Relaxed surfaces of TlPa3Y2O12 (P-3m1)

Miller indices refer to the conventional cell with roughly a = 3.8 Å, c = 18.2 Å. A slab's termination, or an adsorbate's site, needn't be the most stable one. Unless it was free, the lattice is the bulk crystal's, which may come from another functional.

A (01-12) slab (48 O, 12 Pa, 4 Tl and 8 Y atoms), relaxed in r2SCAN:
72
Lattice="3.8246 0 0 0 19.7274 0 0 0 26.5876" pbc="T T F"
O 0 8.933 7.701
O 0 2.464 7.826
O 1.912 5.394 7.843
O 0 15.427 7.8
O 1.912 11.892 7.855
O 1.912 18.549 8.16
Pa 1.912 9.882 8.524
Pa 1.912 3.415 8.58
Y 0 6.667 8.632
Y 0 13.122 8.681
Pa 1.912 16.346 8.674
Tl 0 0.043 8.85
O 1.912 7.837 9.294
O 0 4.442 9.414
O 0 10.879 9.415
O 1.912 14.288 9.365
O 1.912 1.274 9.543
O 0 17.252 9.55
O 1.912 3.589 10.849
O 0 6.621 10.906
O 1.912 9.99 10.863
O 1.912 16.401 10.95
O 0 13.044 10.958
O 0 19.57 11.163
Pa 0 4.544 11.675
Y 1.912 7.778 11.676
Pa 0 10.976 11.702
Tl 1.912 1.13 11.807
Y 1.912 14.203 11.766
Pa 0 17.407 11.809
O 0 8.95 12.447
O 0 2.421 12.523
O 1.912 5.558 12.456
O 1.912 11.967 12.537
O 0 15.357 12.531
O 1.912 18.283 12.66
O 0 4.781 13.928
O 1.912 0.915 14.065
O 1.912 7.707 14.056
O 0 11.097 14.051
O 1.912 14.114 14.14
O 0 17.506 14.131
Tl 0 2.207 14.78
Pa 1.912 5.657 14.778
Y 0 8.862 14.821
Pa 1.912 12.088 14.886
Y 0 15.286 14.912
Pa 1.912 18.52 14.913
O 1.912 3.494 15.425
O 0 6.664 15.638
O 1.912 10.02 15.629
O 0 13.074 15.724
O 1.912 16.444 15.682
O 0 19.475 15.738
O 0 2.062 17.045
O 1.912 5.812 17.038
O 0 8.776 17.222
O 1.912 12.186 17.173
O 1.912 18.622 17.173
O 0 15.227 17.294
Tl 1.912 3.294 17.738
Pa 0 6.718 17.914
Y 1.912 9.942 17.907
Y 1.912 16.397 17.955
Pa 0 19.65 18.007
Pa 0 13.182 18.064
O 0 4.515 18.427
O 0 11.172 18.732
O 0 17.67 18.745
O 1.912 0.873 18.762
O 1.912 7.638 18.788
O 1.912 14.132 18.886

A (01-13) slab (48 O, 12 Pa, 4 Tl and 8 Y atoms), relaxed in r2SCAN with the first 27 atoms held:
72
Lattice="3.8246 0 0 -1.9123 21.0719 0 0 0 28.269" pbc="T T F"
O 0 8.646 12.015
Y 0 12.968 12.208
O 0 17.241 12.427
O 1.912 5.252 12.578
Pa 1.912 9.755 12.674
O 1.912 14.258 12.77
O 0 2.269 12.921
Y 0 6.542 13.14
O 0 10.864 13.333
Pa 1.912 3.332 13.604
O 0 19.746 13.592
O 1.912 7.832 13.703
O 1.912 16.63 14.006
Tl 0 0 14.134
O 0 4.442 14.263
O 0 13.24 14.566
O 1.912 1.326 14.677
Pa 0 17.739 14.665
O 1.912 10.208 14.936
Y 1.912 14.53 15.129
O 1.912 18.803 15.348
O 0 6.814 15.499
Pa 0 11.317 15.595
O 0 15.82 15.691
O 1.912 3.831 15.842
Y 1.912 8.104 16.061
O 1.912 12.426 16.254
O 0 16.398 7.784
O 1.912 13.478 8.138
Tl 1.912 17.68 8.29
O 0 10.054 8.74
Pa 0 14.508 8.844
O 1.912 7.105 9.05
Y 1.912 11.358 9.36
O 1.912 15.611 9.586
O 0 3.676 9.668
Pa 0 8.166 9.725
O 0 12.641 9.87
O 1.912 0.745 10.008
Y 1.912 5.017 10.3
O 1.912 9.29 10.429
O 1.912 18.374 10.581
Pa 0 1.822 10.673
O 0 6.268 10.788
O 0 15.04 11.104
O 1.912 2.914 11.341
Tl 0 19.698 11.319
O 1.912 11.693 11.607
Pa 1.912 16.17 11.767
O 1.912 20.906 11.836
O 0 0.094 16.393
Pa 0 4.842 16.603
O 0 9.418 16.639
O 0 18.157 16.885
Tl 1.912 1.447 16.974
O 1.912 6.044 17.199
O 0 2.66 17.35
O 1.912 14.82 17.446
Pa 1.912 19.286 17.606
O 0 11.825 17.822
Y 0 16.082 17.985
O 1.912 8.481 18.349
O 0 20.311 18.258
Pa 1.912 12.935 18.542
O 1.912 17.402 18.585
O 0 5.391 18.748
Y 0 9.737 18.92
O 0 14.011 19.207
Pa 1.912 6.604 19.456
O 1.912 11.065 19.518
O 0 7.749 20.04
O 1.912 5.684 21.068

A (01-11) slab (48 O, 12 Pa, 4 Tl and 8 Y atoms), relaxed in r2SCAN with the first 31 atoms held:
72
Lattice="3.8246 0 0 -1.9123 18.8748 0 0 0 29.4463" pbc="T T F"
Pa 0 3.914 11.99
O 1.912 9.459 12.123
O 0 1.674 12.389
Y 1.912 7.11 12.542
O 0 12.456 12.71
O 1.912 4.765 12.959
Pa 0 10.309 13.093
O 1.912 15.853 13.226
O 0 8.162 13.475
Y 1.912 13.508 13.644
O 1.912 0.069 13.797
O 1.912 11.16 14.063
Pa 0 16.704 14.196
O 0 3.695 14.272
O 0 14.561 14.578
Tl 0 1.162 14.723
O 1.912 6.638 14.869
O 1.912 17.504 15.175
Pa 1.912 4.495 15.251
O 0 10.04 15.384
O 1.912 2.256 15.65
Y 0 7.691 15.802
O 1.912 13.038 15.971
O 0 5.347 16.22
Pa 1.912 10.891 16.354
O 0 16.434 16.487
O 1.912 8.743 16.736
Y 0 14.09 16.905
O 0 0.651 17.057
O 0 11.741 17.323
Pa 1.912 17.286 17.457
O 0 2.867 7.69
Tl 0 0.232 7.99
O 1.912 5.537 8.402
Pa 1.912 3.429 8.711
O 0 8.954 8.829
O 1.912 1.278 9.281
Y 0 6.552 9.371
O 1.912 11.838 9.46
O 0 4.262 9.788
Pa 1.912 9.734 9.792
O 0 15.27 9.939
O 1.912 7.622 10.245
Y 0 12.9 10.448
O 1.912 18.164 10.587
O 0 10.582 10.842
Pa 1.912 16.07 10.931
O 1.912 3.187 11.05
Tl 1.912 0.59 11.396
O 1.912 13.933 11.359
O 0 6.116 11.629
O 0 16.84 11.985
O 1.912 4.38 17.537
O 1.912 15.143 17.831
Tl 1.912 1.994 17.858
O 0 7.275 18.116
Pa 0 5.155 18.526
O 1.912 10.605 18.637
O 0 18.076 18.568
O 0 2.997 18.784
Y 1.912 8.279 18.98
O 0 13.589 19.193
O 1.912 0.327 19.466
O 1.912 5.962 19.525
Pa 0 11.418 19.632
O 1.912 16.849 19.782
O 0 9.359 20.009
Y 1.912 14.503 20.064
O 1.912 12.247 20.61
Pa 0 17.47 21.047
O 0 15.448 21.216
O 1.912 17.923 22.03

A (0001) slab (48 O, 12 Pa, 4 Tl and 8 Y atoms), relaxed in r2SCAN with the first 40 atoms held:
72
Lattice="7.6493 0 0 -3.8246 6.6245 0 0 0 34.0819" pbc="T T F"
O 1.912 1.104 12.52
O 5.737 1.104 12.52
O 0 4.416 12.52
O 3.825 4.416 12.52
O 0 2.208 14.029
O 3.825 2.208 14.029
O -1.912 5.52 14.029
O 1.912 5.52 14.029
Y 1.912 1.104 14.902
Y 5.737 1.104 14.902
Y 0 4.416 14.902
Y 3.825 4.416 14.902
O 0 0 15.774
O 3.825 0 15.774
O -1.912 3.312 15.774
O 1.912 3.312 15.774
O 1.912 1.104 17.288
O 5.737 1.104 17.288
O 0 4.416 17.288
O 3.825 4.416 17.288
Pa 0 0 17.955
Pa 3.825 0 17.955
Pa -1.912 3.312 17.955
Pa 1.912 3.312 17.955
O 0 2.208 18.622
O 3.825 2.208 18.622
O -1.912 5.52 18.622
O 1.912 5.52 18.622
O 0 0 20.135
O 3.825 0 20.135
O -1.912 3.312 20.135
O 1.912 3.312 20.135
Y 0 2.208 21.007
Y 3.825 2.208 21.007
Y -1.912 5.52 21.007
Y 1.912 5.52 21.007
O 1.912 1.104 21.88
O 5.737 1.104 21.88
O 0 4.416 21.88
O 3.825 4.416 21.88
O 1.926 1.096 7.994
O 5.724 1.096 7.994
O 0 4.432 7.994
Tl 3.825 0 8.549
Tl 0 0.136 8.753
Tl -1.795 3.244 8.753
Tl 1.795 3.244 8.753
O 3.825 2.575 9.56
O -2.23 5.337 9.56
O 2.23 5.337 9.56
O 0 2.208 9.731
O 3.825 0 11.019
O 1.914 3.313 11.311
O 5.735 3.313 11.311
O 3.825 6.622 11.311
Pa 3.825 2.23 11.831
Pa -1.931 5.509 11.831
Pa 1.931 5.509 11.831
Pa 0 2.208 11.911
O 0 2.208 23.249
O 3.825 2.151 23.414
O -1.863 5.549 23.414
O 1.863 5.549 23.414
Pa 1.901 1.11 24.015
Pa 5.748 1.11 24.015
Pa 0 4.404 24.015
Pa 3.825 4.416 24.191
O 0 0.203 24.713
O -1.736 3.211 24.713
O 1.736 3.211 24.713
O 3.825 0 24.831
O 3.825 4.416 26.026
